Crystal record: IrCu11 (C2/m)

This crystal was built from RhCu11 (C2/m; itself a constructed crystal) by replacing Rh by Ir.

How was it computed?
r2SCAN: meta-GGA DFT, gave the structure
HSE06: hybrid DFT, relaxed for itself
PBEsol: plane-wave DFT, relaxed for itself

Computing times, on virtual CPUs of a shared AMD EPYC server
Method | k-points | One run
r2SCAN | 6×6×7 | 2.3 min on 1 CPU
PBEsol | 6×6×7 | 97 s on 1 CPU
r2SCAN+rVV10 | 6×6×7 | 74 s on 1 CPU
HSE06 | 6×6×7 | 1.8 min on 8 CPUs
One run is the wall time to compute the 12-atom cell from scratch, at fixed geometry with those k-points, plus any analysis of its bands, orbitals and charges, which differs between methods.

HSE06 tends to make a metal's bands too wide and its moments too large, so a GGA is often nearer to measurement. The density of states is a broadened average over interpolated bands, and can be 20% or more from the value at the Fermi level itself.

Where are the atoms?
The crystal is monoclinic (C2/m). Its primitive cell in POSCAR format:
IrCu11
1.0
4.2485 -3.8581 -0.0444
4.2485 3.8581 -0.0444
-0.8196 0 4.3053
Cu Ir
11 1
Direct
0.5 0.5 0.5
0.664 0.336 0
0.336 0.664 0
0.8295 0.1705 0.5
0.1705 0.8295 0.5
0.2518 0.2518 0.7472
0.7482 0.7482 0.2528
0.9148 0.5799 0.7494
0.0852 0.4201 0.2506
0.4201 0.0852 0.2506
0.5799 0.9148 0.7494
0 0 0

What is known of its stability?
At 0 K, PBEsol finds no imaginary vibration at the zone centre. In r2SCAN it is unstable against its elements.

What does the calculation predict?
Property | r2SCAN | HSE06 | PBEsol
Formation energy (eV/atom) | 0.028 | 0.036 | 0.036
Volume per atom (Å³) | 11.74 | 12.17 | 11.61
Bulk modulus (GPa) | 176 | n/a | 182
Density of states within 0.4 eV of E_F (states/eV per atom) | 0.37 | 0.26 | 0.39
Shear modulus (GPa) | 58 | n/a | 60
Debye temperature from elasticity (K) | 346 | n/a | 352

It has no band gap in r2SCAN. It has none in HSE06 either. The tight-binding model GFN1-xTB has no result, as it failed a test of convergence.